Relaxed point defects in YF3 (Pnma)

Each is one defect in a periodic cell, named by the atoms that it adds and removes. Nearby atoms may have rearranged, and its site needn't be the most stable one. Unless it was free, the lattice is the bulk crystal's, which may come from another functional.

One interstitial Li atom (F72LiY24, charge -1), loosely relaxed in r2SCAN:
97
Lattice="6.3779 -6.8623 4.3746 -6.3779 -6.8623 -4.3746 6.3779 0 -8.7491" pbc="T T T"
F 2.286 -6.435 -11.487
Y 2.386 -8.572 -10.575
F 1.069 -7.296 -9.176
F 2.847 -5.213 -9.091
Y 5.59 -8.643 -9.006
Y 5.598 -1.644 -8.959
F 3.312 -8.611 -8.361
Y 0.778 -5.152 -8.415
F 5.349 -13.246 -8.236
F 5.327 -10.742 -8.21
F -1.117 -6.458 -8.23
F 5.452 -6.721 -7.983
F 5.657 -3.451 -7.683
F 2.114 -10.717 -7.115
F 8.47 -6.444 -7.1
Y 4.109 -5.11 -7.062
F 2.106 -3.863 -7.074
F 8.493 -3.813 -7.117
F 8.603 -10.729 -7.045
F 2.1 -6.418 -7.02
Y 3.999 -12.006 -6.866
F 6.556 -8.724 -6.906
F 0.091 -8.565 -6.944
F 6.624 -1.417 -6.887
Y 2.355 -8.561 -6.3
Y 8.74 -8.578 -6.288
Y 2.317 -1.719 -6.319
F 6.231 -12.023 -6.16
F -0.229 -5.152 -6.204
F 4.228 -9.875 -6.07
F 6.188 -5.226 -6.08
F 4.229 -0.42 -6.075
F -2.254 -7.262 -5.966
F 4.195 -7.308 -5.995
F 4.132 -2.986 -5.94
F 1.044 -9.898 -4.953
F -3.499 -5.152 -4.994
F 7.439 -9.87 -4.857
F -5.205 -7.262 -4.899
F 1.025 -7.335 -4.906
F 7.447 -7.318 -4.885
F 1.05 -2.984 -4.907
F 7.399 -3 -4.926
F 3.02 -12.008 -4.796
F 3.064 -5.151 -4.76
F 9.404 -5.135 -4.759
Y -0.806 -8.643 -4.683
Y 5.54 -8.571 -4.69
Y 5.532 -1.718 -4.692
Li -2.955 -6.697 -4.231
Y 0.878 -5.175 -4.194
Y 0.771 -12.032 -4.105
Y 7.183 -5.155 -4.114
F 3.331 -8.645 -4.004
F 9.735 -8.57 -3.951
F 3.331 -1.645 -4.009
F -1.089 -10.739 -3.87
F 5.274 -10.717 -3.894
F -2.977 -8.544 -3.903
F -1.129 -6.487 -3.849
F 5.336 -6.464 -3.814
F -1.009 -3.865 -3.79
F 5.326 -3.843 -3.817
F 2.098 -13.315 -2.81
F 2.087 -10.708 -2.791
F 2.217 -6.509 -2.81
F 2.169 -3.851 -2.803
F 8.488 -6.42 -2.716
Y 3.951 -11.98 -2.58
F 0.155 -8.64 -2.618
F 6.485 -8.622 -2.59
F 0.119 -1.642 -2.598
Y 4.002 -5.167 -2.495
Y 2.292 -1.75 -2.05
F 0.217 -5.271 -2.045
Y -2.021 -5.06 -1.985
Y 2.351 -8.584 -1.936
F -0.163 -12.01 -1.802
F 6.205 -5.146 -1.798
F 4.211 -9.905 -1.659
F 4.251 -7.333 -1.666
F 4.193 -2.968 -1.664
F -2.13 -9.894 -1.643
F -2.064 -7.326 -1.56
F -2.081 -2.851 -1.601
F 1.06 -7.342 -0.579
F 7.38 -7.303 -0.564
F 1.054 -2.961 -0.622
F 1.091 -9.893 -0.523
F 3.032 -5.148 -0.445
Y 5.508 -8.617 -0.275
Y 0.69 -5.111 0.189
Y 0.866 -11.963 0.365
F 3.33 -8.576 0.39
F 5.276 -6.444 0.52
Y 3.955 -5.152 1.877
F 4.218 -7.238 2.754

One interstitial Li atom (F72LiY24, charge -3), loosely relaxed in r2SCAN:
97
Lattice="6.3779 -6.8623 4.3746 -6.3779 -6.8623 -4.3746 6.3779 0 -8.7491" pbc="T T T"
F 2.141 -6.374 -11.618
Y 2.397 -8.539 -10.884
F 4.113 -9.995 -10.295
F 3.41 -7.125 -9.517
Y 5.385 -8.225 -9.405
F 0.972 -7.235 -9.435
Y 5.539 -1.755 -9.099
F 2.997 -4.838 -9.037
Y 0.867 -5.188 -8.431
F 5.325 -3.925 -8.298
F -1.066 -6.459 -8.234
F 5.464 -10.85 -8.139
F 3.58 -8.87 -7.98
F 5.472 -6.536 -7.793
F 0.321 -8.532 -7.16
F 8.451 -3.899 -7.19
F 8.15 -10.615 -7.116
F 2.186 -6.45 -7.118
F 8.456 -6.446 -7.102
F 2.139 -10.79 -7.007
F 2.096 -3.849 -6.981
F 6.476 -1.76 -7.046
Y 4.023 -12.048 -6.899
Y 4.057 -5.156 -6.835
F 6.507 -8.537 -6.749
Li 6.338 -10.29 -6.637
Y 8.737 -8.567 -6.305
F -0.084 -5.146 -6.272
Y 2.393 -1.694 -6.289
Y 2.343 -8.615 -6.242
F -2.169 -7.275 -6.07
F 4.267 -2.986 -6.095
F 4.28 -0.427 -6.1
F 6.14 -12.012 -6.035
F 6.144 -5.025 -6.001
F 4.408 -9.971 -5.915
F 4.156 -7.273 -5.839
F -3.377 -5.076 -4.974
F 0.956 -9.855 -4.922
F 7.375 -9.859 -4.866
F 1.037 -7.261 -4.927
F 7.543 -2.985 -4.93
F 1.129 -2.908 -4.882
F 3.059 -12.034 -4.793
F 7.462 -7.269 -4.837
F 3.118 -5.107 -4.774
F 9.431 -5.212 -4.738
Y 5.635 -1.72 -4.728
Y 5.522 -8.498 -4.554
Y -1.035 -8.436 -4.382
F -3.31 -8.704 -4.28
Y 0.882 -5.083 -4.213
Y 0.796 -11.955 -4.128
F -1.038 -6.21 -4.068
Y 7.236 -5.089 -4.111
F 3.384 -1.666 -4.081
F 3.311 -8.638 -3.969
F 9.702 -8.586 -4.012
F -1.027 -3.776 -4.023
F 11.759 -6.469 -3.879
F -1.143 -10.701 -3.823
F 5.372 -10.708 -3.789
F 5.36 -6.386 -3.791
F 5.362 -3.805 -3.834
F 2.114 -13.281 -2.782
F 2.157 -10.736 -2.794
F 2.274 -3.803 -2.828
F 0.354 -8.615 -2.659
F 2.173 -6.397 -2.735
F 8.511 -6.447 -2.708
F 0.124 -1.667 -2.645
Y 4.04 -12.019 -2.522
F 6.545 -8.56 -2.542
Y 4.055 -5.095 -2.455
Y -2.109 -5.509 -2.196
F 0.108 -4.773 -2.155
Y 2.359 -1.722 -2.028
F -0.171 -12.032 -1.916
Y 2.39 -8.608 -1.893
F 6.247 -5.137 -1.81
F 4.266 -9.834 -1.744
F 4.274 -7.293 -1.707
F -2.164 -2.97 -1.735
F 4.314 -2.964 -1.699
F 0.991 -3.006 -0.658
F 1.024 -0.454 -0.651
F 1.027 -9.886 -0.648
F 7.431 -7.252 -0.551
F 1.184 -7.393 -0.489
F 3.049 -5.174 -0.451
Y 5.544 -8.574 -0.298
Y 0.927 -12.029 0.048
Y 0.723 -5.273 -0.038
F 3.352 -8.582 0.37
F 5.281 -6.405 0.467
Y 3.912 -5.139 1.851
F 4.23 -7.267 2.688

One interstitial Li atom (F72LiY24, charge -2, atomic moments summing to 0.8 μB), loosely relaxed in r2SCAN:
97
Lattice="6.3779 -6.8623 4.3746 -6.3779 -6.8623 -4.3746 6.3779 0 -8.7491" pbc="T T T"
F 2.315 -6.437 -11.477
Y 2.406 -8.569 -10.547
F 1.072 -7.292 -9.168
F 2.824 -5.249 -9.12
Y 5.627 -8.649 -9.023
Y 5.571 -1.609 -8.928
Y 0.775 -5.149 -8.407
F 3.325 -8.609 -8.343
F -1.121 -6.451 -8.255
F 5.344 -13.216 -8.234
F 5.345 -10.73 -8.192
F 5.513 -6.769 -7.938
F 5.611 -3.448 -7.746
F 2.113 -10.707 -7.104
F 8.613 -10.737 -7.058
F 8.456 -6.424 -7.116
Y 4.13 -5.123 -7.127
F 2.163 -3.868 -7.144
F 8.494 -3.795 -7.118
F 0.099 -8.563 -6.957
F 2.105 -6.423 -7.019
Y 3.998 -11.996 -6.865
F 6.572 -8.759 -6.914
F 6.639 -1.436 -6.868
Y 2.358 -8.555 -6.29
Y 8.738 -8.581 -6.282
Y 2.33 -1.73 -6.304
F 6.24 -12.027 -6.157
F -0.227 -5.206 -6.217
F 4.228 -9.874 -6.058
F 6.203 -5.182 -6.103
F 4.257 -0.412 -6.113
F -2.274 -7.265 -6.007
F 4.197 -7.311 -5.989
F 4.156 -3.002 -5.962
F 1.013 -3.115 -5.074
F 1.04 -9.882 -4.953
F -3.487 -5.153 -4.981
F 7.435 -9.882 -4.879
F 1.01 -7.346 -4.905
F 7.431 -7.297 -4.927
F -5.199 -7.23 -4.856
F 7.414 -3 -4.911
F 3.028 -11.999 -4.802
F 9.395 -5.097 -4.762
Y -0.85 -8.642 -4.722
Y 5.55 -8.571 -4.684
F 3.057 -5.179 -4.741
Y 5.534 -1.72 -4.704
Li -3.049 -6.796 -4.305
Y 0.874 -5.21 -4.188
Y 0.773 -11.995 -4.122
Y 7.181 -5.15 -4.116
F 3.371 -1.625 -4.095
F 3.347 -8.642 -3.994
F -1.094 -10.726 -3.872
F 5.276 -10.717 -3.881
F 9.7 -8.535 -3.936
F -1.173 -6.474 -3.874
F -2.865 -8.552 -3.756
F 5.339 -6.453 -3.822
F 5.327 -3.842 -3.836
F -0.966 -3.854 -3.708
F 2.063 -13.26 -2.824
F 2.117 -10.689 -2.792
F 2.233 -6.538 -2.795
F 2.131 -3.917 -2.818
F 6.552 -8.601 -2.67
F 8.51 -6.408 -2.748
Y 3.957 -11.992 -2.565
F 0.174 -8.636 -2.617
Y 3.997 -5.156 -2.499
F -0.161 -1.53 -2.344
Y 2.119 -1.751 -2.211
F 0.197 -5.338 -2.029
Y -2.043 -5.086 -2
Y 2.414 -8.589 -1.908
F -0.173 -11.979 -1.782
F 6.207 -5.104 -1.816
F 4.165 -2.976 -1.697
F -2.122 -9.912 -1.604
F 4.264 -9.921 -1.616
F 4.302 -7.332 -1.641
F -2.044 -7.323 -1.515
F -2.141 -2.904 -1.495
F 7.373 -7.222 -0.657
F 1.101 -7.36 -0.568
F 1.004 -2.984 -0.641
F 1.122 -9.902 -0.525
F 3.045 -5.158 -0.437
Y 5.6 -8.612 -0.158
Y 0.69 -5.108 0.189
Y 0.876 -11.964 0.367
F 3.36 -8.577 0.429
F 5.299 -6.412 0.546
Y 3.946 -5.14 1.874
F 4.134 -7.201 2.796

One interstitial Li atom (F72LiY24, atomic moments summing to 0.8 μB), loosely relaxed in r2SCAN:
97
Lattice="6.3779 -6.8623 4.3746 -6.3779 -6.8623 -4.3746 6.3779 0 -8.7491" pbc="T T T"
F 2.258 -6.446 -11.488
Y 2.381 -8.592 -10.579
F 1.073 -7.279 -9.246
Y 5.558 -8.59 -8.987
F 3.007 -5.143 -8.979
Y 5.574 -1.655 -8.975
Y 0.825 -5.142 -8.438
F 3.317 -8.591 -8.347
F 5.376 -13.263 -8.214
F 5.33 -10.719 -8.2
F -1.08 -6.453 -8.223
F 5.352 -6.483 -8.125
F 5.367 -3.748 -8.088
F 2.134 -10.723 -7.091
F 8.489 -6.425 -7.097
F 8.5 -3.839 -7.101
F 8.59 -10.726 -7.042
F 2.097 -6.435 -7.018
F 2.098 -3.862 -7.023
F 0.105 -8.571 -6.934
F 6.534 -8.609 -6.919
F 6.566 -1.66 -6.913
Y 4.02 -12.008 -6.846
Y 4.032 -5.139 -6.818
Y 2.357 -8.585 -6.282
Y 8.748 -8.576 -6.28
Y 2.336 -1.707 -6.309
F 6.256 -12.009 -6.163
F -0.207 -5.153 -6.204
F 4.246 -9.866 -6.053
F 6.201 -5.143 -6.104
F 4.255 -0.425 -6.063
F -2.257 -7.284 -5.976
F 4.229 -7.307 -6.02
F 4.218 -2.985 -6.003
F -3.507 -5.152 -5.007
F 1.044 -9.894 -4.938
F 7.454 -9.861 -4.871
F -5.2 -7.286 -4.894
F 1.02 -7.326 -4.892
F 7.444 -7.296 -4.889
F 1.053 -2.982 -4.884
F 7.427 -2.999 -4.879
F 3.044 -12.004 -4.779
F 3.063 -5.157 -4.775
Y -0.81 -8.641 -4.674
Y 5.555 -8.576 -4.664
F 9.425 -5.141 -4.744
Y 5.551 -1.714 -4.67
Li -3.018 -6.741 -4.277
Y 0.835 -5.17 -4.168
Y 0.793 -12.036 -4.106
Y 7.203 -5.152 -4.092
F 3.328 -8.615 -4.013
F 9.72 -8.555 -3.961
F 3.336 -1.686 -4.032
F -1.076 -10.741 -3.855
F 5.313 -10.721 -3.889
F -2.986 -8.561 -3.902
F -1.163 -6.479 -3.862
F 5.324 -6.445 -3.836
F -1.033 -3.864 -3.824
F 5.314 -3.85 -3.823
F 2.112 -13.325 -2.811
F 2.09 -10.704 -2.784
F 2.202 -6.48 -2.791
F 2.175 -3.875 -2.796
F 8.503 -6.419 -2.699
Y 3.974 -11.977 -2.577
F 0.146 -8.608 -2.602
F 6.502 -8.605 -2.581
F 0.108 -1.668 -2.582
Y 4.023 -5.17 -2.464
Y -2.111 -5.082 -2.126
Y 2.285 -1.762 -2.067
F 0.164 -5.223 -2.004
Y 2.344 -8.582 -1.938
F -0.149 -12.013 -1.782
F 6.22 -5.148 -1.801
F 4.212 -9.885 -1.678
F 4.245 -7.32 -1.663
F 4.191 -2.982 -1.656
F -2.126 -9.887 -1.627
F -2.091 -7.329 -1.583
F -2.076 -2.888 -1.6
F 1.047 -7.308 -0.555
F 7.389 -7.308 -0.552
F 1.051 -2.982 -0.59
F 1.066 -9.853 -0.513
F 3.033 -5.148 -0.417
Y 5.506 -8.61 -0.279
Y 0.799 -5.135 0.201
Y 0.862 -11.948 0.344
F 3.327 -8.571 0.395
F 5.29 -6.438 0.528
Y 3.998 -5.152 1.917
F 4.233 -7.25 2.755

One interstitial Li atom (F144LiY48, charge +1), relaxed in r2SCAN:
193
Lattice="0 -13.7245 0 12.7558 -6.8623 0 0 -6.8623 13.1237" pbc="T T T"
Li 3.228 -13.713 0.008
Y 7.195 -12.013 0.266
Y 0.806 -11.945 0.294
Y 7.225 -5.172 0.275
Y 0.839 -5.137 0.264
F 9.689 -15.427 0.37
F 3.329 -8.578 0.388
F 9.722 -8.581 0.386
F 11.755 -20.158 0.515
F 11.68 -17.575 0.524
F 3.405 -15.455 0.489
F 5.136 -13.304 0.53
F 11.696 -13.276 0.514
F 11.717 -10.708 0.52
F 5.321 -6.437 0.521
F 5.328 -3.88 0.509
F 5.297 -10.744 0.566
F 2.275 -13.28 1.59
F 8.506 -13.294 1.646
F 8.512 -17.596 1.66
F 2.197 -10.737 1.667
F 8.505 -10.727 1.656
F 2.131 -6.419 1.661
F 8.52 -6.437 1.666
F 2.142 -3.853 1.662
F 6.51 -15.43 1.779
F 0.141 -8.582 1.798
F 6.516 -8.581 1.806
F 0.191 -1.703 1.786
Y 10.404 -18.876 1.919
Y 10.4 -12.004 1.91
Y 4.029 -5.153 1.918
Y 4.106 -11.936 2.124
Y 2.369 -15.477 2.543
Y 8.724 -15.437 2.451
Y 2.345 -8.555 2.455
Y 8.729 -8.585 2.457
F 12.649 -18.862 2.551
F 6.291 -12.036 2.563
F 12.615 -12.002 2.566
F 6.239 -5.152 2.563
F 4.264 -16.736 2.732
F 10.618 -16.724 2.704
F 10.618 -14.157 2.698
F 10.629 -9.856 2.704
F 4.256 -9.809 2.737
F 4.24 -7.282 2.718
F 10.64 -7.297 2.694
F 4.244 -14.145 2.78
F 7.428 -16.72 3.837
F 7.429 -14.157 3.849
F 1.066 -14.126 3.822
F 1.057 -9.866 3.844
F 1.049 -7.297 3.849
F 7.427 -9.861 3.856
F 7.437 -7.293 3.85
F 1.044 -2.997 3.864
F 9.428 -18.876 3.987
F 9.425 -12.007 3.988
F 3.043 -5.139 3.991
Y 5.551 -15.443 4.12
Y 11.908 -15.438 4.097
F 3.032 -11.993 4.055
Y 5.55 -8.554 4.118
Y 11.914 -8.573 4.105
Y 7.217 -18.87 4.639
Y 0.828 -5.151 4.645
Y 0.814 -12 4.678
Y 7.234 -12.007 4.671
F 3.319 -15.455 4.765
F 9.703 -15.44 4.753
F 3.323 -8.571 4.754
F 9.711 -8.574 4.752
F 11.696 -20.15 4.887
F 5.334 -17.587 4.907
F 11.689 -17.588 4.889
F 5.326 -13.278 4.901
F 11.696 -13.293 4.895
F 5.309 -10.746 4.861
F 11.697 -10.724 4.899
F 5.327 -6.421 4.896
F 8.505 -20.156 6.039
F 2.129 -17.59 6.037
F 8.501 -17.59 6.031
F 2.126 -13.295 6.049
F 8.512 -13.291 6.041
F 8.518 -10.721 6.043
F 2.128 -6.426 6.039
F 2.119 -10.726 6.065
F 0.146 -15.428 6.165
F 6.518 -15.434 6.182
F 0.137 -8.591 6.171
F 6.522 -8.584 6.185
Y 4.024 -18.865 6.277
Y 10.389 -18.873 6.287
Y 4.026 -12.012 6.315
Y 10.404 -12.009 6.291
Y 2.349 -15.446 6.845
Y 8.727 -15.441 6.83
Y 2.346 -8.575 6.809
Y 8.741 -8.577 6.833
F 12.605 -18.867 6.936
F 6.238 -11.995 6.947
F 12.611 -12.016 6.938
F 6.229 -18.882 6.954
F 10.624 -21.018 7.08
F 4.246 -16.721 7.082
F 10.612 -16.729 7.077
F 4.246 -14.16 7.082
F 10.619 -14.16 7.078
F 4.255 -9.861 7.058
F 10.628 -9.859 7.089
F 4.247 -7.293 7.074
F 7.435 -21.024 8.231
F 1.039 -16.725 8.213
F 7.434 -16.724 8.22
F 1.047 -14.166 8.227
F 7.434 -14.154 8.224
F 7.44 -9.861 8.23
F 1.046 -7.309 8.22
F 1.061 -9.845 8.255
F 3.054 -18.856 8.355
F 9.418 -18.876 8.366
F 3.05 -12.015 8.369
F 9.425 -12.01 8.367
Y 5.559 -8.587 8.445
Y 11.913 -22.303 8.482
Y 5.546 -15.435 8.475
Y 11.897 -15.443 8.451
Y 0.82 -18.869 9.002
Y 7.217 -18.876 9.014
Y 0.823 -12.031 9.005
Y 7.222 -12.01 9.024
F 9.703 -22.298 9.133
F 3.331 -15.448 9.129
F 9.705 -15.442 9.133
F 3.339 -8.595 9.071
F 11.698 -24.453 9.282
F 5.311 -20.184 9.295
F 11.691 -20.156 9.271
F 5.332 -17.589 9.255
F 11.7 -17.588 9.267
F 5.326 -13.29 9.271
F 11.698 -13.292 9.271
F 5.317 -10.723 9.276
F 2.13 -20.168 10.341
F 8.491 -20.152 10.427
F 2.109 -17.574 10.385
F 8.501 -17.593 10.416
F 2.133 -13.305 10.404
F 8.511 -13.291 10.423
F 2.117 -10.775 10.387
F 8.512 -10.724 10.415
F 6.484 -22.312 10.569
Y 4.003 -18.834 10.571
F 0.133 -15.437 10.559
F 6.516 -15.446 10.553
F 0.087 -8.557 10.555
Y 10.4 -18.864 10.665
Y 4.028 -12.032 10.664
Y 10.404 -12.012 10.67
Y 2.271 -8.646 11.014
Y 8.728 -22.298 11.201
Y 2.344 -15.435 11.203
Y 8.73 -15.446 11.21
F 12.62 -25.743 11.338
F 6.181 -18.884 11.335
F 12.613 -18.868 11.316
F 6.233 -12.004 11.323
F 10.617 -23.578 11.461
F 4.111 -21.032 11.523
F 10.609 -21.012 11.455
F 4.233 -16.734 11.458
F 10.623 -16.722 11.466
F 4.243 -14.168 11.46
F 10.624 -14.155 11.474
F 4.182 -9.854 11.453
F 7.453 -23.601 12.595
F 7.37 -21.014 12.607
F 2.965 -18.857 12.617
F 1.049 -16.709 12.614
F 7.411 -16.741 12.6
F 1.053 -14.15 12.601
F 7.434 -14.174 12.606
F 1.076 -9.844 12.56
F 1.218 -7.284 12.591
F 9.405 -18.868 12.735
F 3.046 -12.009 12.734
Y 5.573 -22.376 12.822
Y 11.906 -22.279 12.847
F 9.44 -12.022 12.751
Y 5.534 -15.45 12.857
Y 11.934 -15.434 12.854

One interstitial Cu atom (CuF72Y24, charge +3, atomic moments summing to 1.9 μB), loosely relaxed in r2SCAN:
97
Lattice="6.3779 -6.8623 4.3746 -6.3779 -6.8623 -4.3746 6.3779 0 -8.7491" pbc="T T T"
F 2.058 -6.344 -11.616
Y 2.282 -8.548 -10.802
F 1.092 -7.281 -9.308
F 2.887 -5.095 -9.273
Y 5.495 -8.443 -9.245
Y 5.522 -1.764 -9.037
F 5.459 -13.259 -8.258
F 3.488 -8.61 -8.258
Y 0.877 -5.26 -8.287
F 5.241 -3.878 -8.265
F 5.468 -10.761 -8.155
F -1.052 -6.446 -8.241
F 5.281 -6.423 -8.226
F 8.136 -10.647 -7.171
F 2.271 -10.73 -7.064
F 6.601 -8.535 -7.141
F 2.262 -6.46 -7.07
F 8.485 -6.367 -7.074
F 2.17 -3.848 -7.118
F 8.475 -3.834 -7.129
F 0.203 -8.525 -6.975
F 6.477 -1.739 -6.965
Y 3.934 -12.208 -6.933
Y 4.089 -5.155 -6.732
Cu 6.377 -10.284 -6.581
Y 2.385 -8.581 -6.292
Y 8.818 -8.356 -6.226
F -0.101 -5.199 -6.169
F 6.273 -5.103 -6.195
Y 2.385 -1.764 -6.19
F -2.166 -7.266 -6.082
F 4.268 -0.473 -6.087
F 6.151 -12.031 -6.019
F 4.618 -9.92 -5.988
F 4.275 -3.006 -6.034
F 4.315 -7.358 -5.917
F 7.286 -9.805 -5.007
F 1.056 -9.856 -4.947
F 1.082 -7.28 -4.919
F 7.293 -7.306 -4.903
F 1.065 -3.023 -4.854
F 7.511 -2.963 -4.894
F 3.087 -12.023 -4.78
F 9.464 -5.202 -4.754
Y -0.828 -8.536 -4.725
F 3.048 -5.122 -4.734
F -3.216 -5.012 -4.748
Y 5.584 -1.722 -4.651
Y 0.836 -11.986 -4.182
Y 5.373 -8.424 -4.192
F -3.052 -8.582 -4.053
Y 0.823 -5.167 -4.062
Y 7.228 -5.078 -4.121
F 3.213 -8.691 -4.035
F 9.665 -8.499 -4.031
F 3.346 -1.693 -4.018
F -1.069 -10.679 -3.934
F -1.087 -6.424 -3.866
F 5.307 -6.276 -3.855
F 5.356 -3.813 -3.862
F 5.416 -10.708 -3.766
F -1.06 -3.847 -3.836
F 2.115 -10.738 -2.694
F 8.439 -6.484 -2.712
F 2.162 -6.436 -2.707
F 2.119 -3.88 -2.685
F 2.061 -13.195 -2.564
F 0.097 -8.504 -2.616
F 0.092 -1.726 -2.551
Y 4.05 -11.999 -2.506
Y -2.388 -5.123 -2.491
F 6.595 -8.565 -2.432
Y 4.027 -5.095 -2.438
F -0.224 -11.996 -1.978
Y 2.349 -1.748 -1.975
Y 2.326 -8.564 -1.904
F 6.282 -5.114 -1.858
F 4.308 -7.366 -1.835
F -0.207 -5.179 -1.81
F -2.176 -9.854 -1.668
F 4.259 -9.826 -1.717
F -2.268 -7.244 -1.714
F -2.276 -2.973 -1.719
F 4.257 -2.961 -1.73
F 0.959 -9.857 -0.643
F 1.018 -3.029 -0.553
F 1.068 -0.57 -0.551
F 1.048 -7.257 -0.546
F 7.479 -7.305 -0.425
F 3.029 -5.147 -0.394
Y 1.003 -12.143 -0.223
Y 5.537 -8.58 -0.23
Y 0.789 -5.12 0.24
F 3.286 -8.545 0.374
F 5.274 -6.398 0.393
Y 3.987 -5.076 1.779
F 4.313 -7.219 2.675

One interstitial Cu atom (CuF72Y24, charge -1), loosely relaxed in r2SCAN:
97
Lattice="6.3779 -6.8623 4.3746 -6.3779 -6.8623 -4.3746 6.3779 0 -8.7491" pbc="T T T"
F 2.168 -6.446 -11.472
Y 2.401 -8.566 -10.683
F 1.063 -7.332 -9.285
F 3.046 -5.186 -9.131
Y 5.569 -1.727 -8.989
Y 5.536 -8.584 -8.932
Y 0.806 -5.2 -8.465
F 3.319 -8.57 -8.34
F -1.078 -6.476 -8.254
F 5.413 -13.318 -8.162
F 5.37 -6.424 -8.172
F 5.332 -3.845 -8.164
F 5.46 -10.708 -8.127
F 2.081 -6.467 -7.084
F 2.09 -3.882 -7.105
F 2.066 -10.757 -7.047
F 8.512 -10.787 -7.035
F 0.131 -8.594 -6.99
F 6.499 -8.58 -6.868
Y 3.963 -5.169 -6.883
F 6.541 -1.743 -6.938
Y 4.063 -12.029 -6.764
Y 2.314 -8.626 -6.31
Y 2.339 -1.727 -6.299
Y 8.757 -8.676 -6.187
F -0.17 -5.177 -6.217
F 6.257 -12.069 -6.137
F 4.221 -9.886 -6.057
F -2.15 -7.294 -6.073
F 8.195 -5.619 -6.098
F 4.257 -0.473 -6.058
F 4.195 -7.338 -6.045
F 5.914 -5.104 -5.998
F 4.188 -3.014 -6.02
F 1.054 -3.03 -4.956
F 7.496 -3.041 -4.965
F 7.372 -9.958 -4.885
F 0.995 -9.913 -4.92
F -5.305 -7.307 -4.92
F 1.016 -7.343 -4.942
F -3.319 -5.154 -4.774
F 3.049 -5.168 -4.806
F 3.01 -12.042 -4.738
Y -0.88 -8.626 -4.689
Y 5.518 -8.618 -4.659
F 7.44 -7.479 -4.749
Y 5.559 -1.768 -4.688
F 9.733 -5.025 -4.467
Y 7.277 -5.206 -4.187
Y 0.753 -12.044 -4.103
F 3.28 -8.644 -4.058
Y 0.83 -5.181 -4.148
F -3.023 -8.497 -4.018
F 3.331 -1.701 -4.021
F 5.267 -10.78 -3.886
F 9.725 -8.652 -3.948
F -1.023 -3.93 -3.909
F -1.162 -10.789 -3.841
F -1.046 -6.473 -3.843
F 5.333 -6.504 -3.819
F 5.393 -3.859 -3.822
F 2.121 -3.83 -2.861
F 2.147 -6.481 -2.849
F 2.095 -13.319 -2.727
F 2.076 -10.781 -2.728
F 0.119 -8.724 -2.699
F 8.526 -6.45 -2.701
F 6.461 -8.634 -2.551
Y 4.02 -5.146 -2.576
F 0.137 -1.736 -2.622
Y 3.986 -12.042 -2.495
Y -2.311 -5.159 -2.466
Y 2.266 -8.633 -2.07
Y 2.333 -1.736 -1.966
F -0.13 -12.007 -1.763
F 4.191 -9.881 -1.751
F -0.13 -5.102 -1.82
F 6.134 -5.21 -1.741
F 4.229 -2.984 -1.73
F -2.111 -9.827 -1.582
F -2.099 -7.282 -1.622
F 4.145 -7.334 -1.614
F -2.083 -3.068 -1.592
F 0.845 -7.286 -0.837
F 2.869 -4.988 -0.751
F 1.024 -2.977 -0.595
F 1.105 -9.815 -0.51
F 7.426 -7.316 -0.545
Y 5.558 -8.638 -0.325
Y 0.873 -12.019 0.272
Y 0.867 -5.096 0.29
F 3.54 -8.959 0.506
Cu 2.699 -6.985 0.506
F 5.333 -6.498 0.6
F 2.295 -3.688 1.43
Y 3.989 -5.166 2.101
F 4.219 -7.312 2.868

One interstitial Cu atom (CuF72Y24, charge -3), loosely relaxed in r2SCAN:
97
Lattice="6.3779 -6.8623 4.3746 -6.3779 -6.8623 -4.3746 6.3779 0 -8.7491" pbc="T T T"
F 2.057 -6.316 -11.488
Y 2.336 -8.523 -10.696
F 1.758 -3.953 -9.947
F 1.068 -7.286 -9.29
F 4.999 -11.581 -9.231
Y 5.539 -8.544 -9.035
Y 5.599 -1.702 -9.049
F 3.307 -5.384 -8.917
F 3.315 -8.57 -8.361
Y 0.879 -5.195 -8.433
F 5.346 -3.847 -8.252
F -1.035 -6.502 -8.116
F 5.455 -6.455 -8.104
F 5.569 -13.45 -7.977
F 8.58 -6.399 -7.16
F 2.155 -10.715 -7.127
F 8.542 -3.803 -7.141
Y 4.134 -11.952 -7.006
F 0.13 -8.604 -6.991
F 2.089 -6.467 -7.027
F 2.152 -3.956 -7.044
Cu 6.232 -9.868 -6.927
F 6.531 -1.8 -6.94
Y 4.057 -5.148 -6.807
Y 2.327 -8.572 -6.299
Y 8.621 -8.585 -6.2
F 6.211 -4.945 -6.186
F -2.103 -7.315 -6.054
F -0.186 -5.127 -6.142
F 4.174 -2.973 -6.073
F 4.21 -7.267 -6.03
F 4.096 -0.436 -6.016
F 4.098 -9.86 -5.856
F 5.917 -12.174 -5.778
F 7.231 -7.019 -5.139
F 1.017 -9.834 -4.961
F -5.289 -7.31 -4.974
F -3.351 -5.314 -5.032
F 0.999 -2.982 -4.959
F 3.091 -12.001 -4.85
F 0.97 -7.253 -4.934
F 9.115 -5.147 -4.932
F 7.416 -2.929 -4.892
Y -0.873 -8.542 -4.659
F 2.989 -5.126 -4.749
Y 5.482 -1.674 -4.719
Y 5.509 -8.472 -4.567
Y 0.894 -12.007 -4.229
F 7.621 -9.066 -4.087
Y 0.75 -5.106 -4.1
Y 7.131 -5.054 -4.1
F -3.084 -8.509 -4.021
F 3.215 -8.452 -4
F 9.908 -8.46 -3.953
F -1.047 -10.683 -3.864
F 5.221 -6.313 -3.869
F 5.236 -3.781 -3.875
F 3.369 -1.769 -3.944
F 5.471 -10.631 -3.764
F -1.134 -6.362 -3.825
F -1.098 -3.816 -3.814
F 2.248 -13.333 -2.874
F 2.205 -10.673 -2.878
F 8.406 -6.437 -2.825
F 2.074 -3.807 -2.761
F 0.142 -8.44 -2.685
F 2.04 -6.362 -2.737
Y 4.031 -11.984 -2.562
F 0.149 -1.696 -2.606
Y 3.941 -5.09 -2.493
Y -2.454 -5.066 -2.378
F 6.24 -8.37 -2.344
F 0.156 -12.134 -2.147
Y 8.606 -8.569 -2.093
Y 2.321 -8.527 -1.957
Y 2.372 -1.674 -1.961
F 6.183 -5.09 -1.858
F -2.158 -9.705 -1.774
F -0.188 -5.113 -1.774
F -2.209 -7.225 -1.671
F 4.119 -7.206 -1.691
F 4.165 -9.83 -1.633
F -2.16 -2.956 -1.63
F 4.208 -2.999 -1.643
F 0.923 -9.859 -0.867
F 1.065 -7.273 -0.56
F 1.084 -2.99 -0.566
F 7.464 -7.29 -0.537
F 2.981 -5.077 -0.481
Y 5.463 -8.517 -0.248
Y 0.838 -11.921 0.038
Y 0.863 -5.123 0.287
F 3.335 -8.402 0.402
F 5.285 -6.369 0.412
F 2.47 -10.597 1.015
Y 4.081 -5.104 1.962
F 4.349 -7.207 2.746
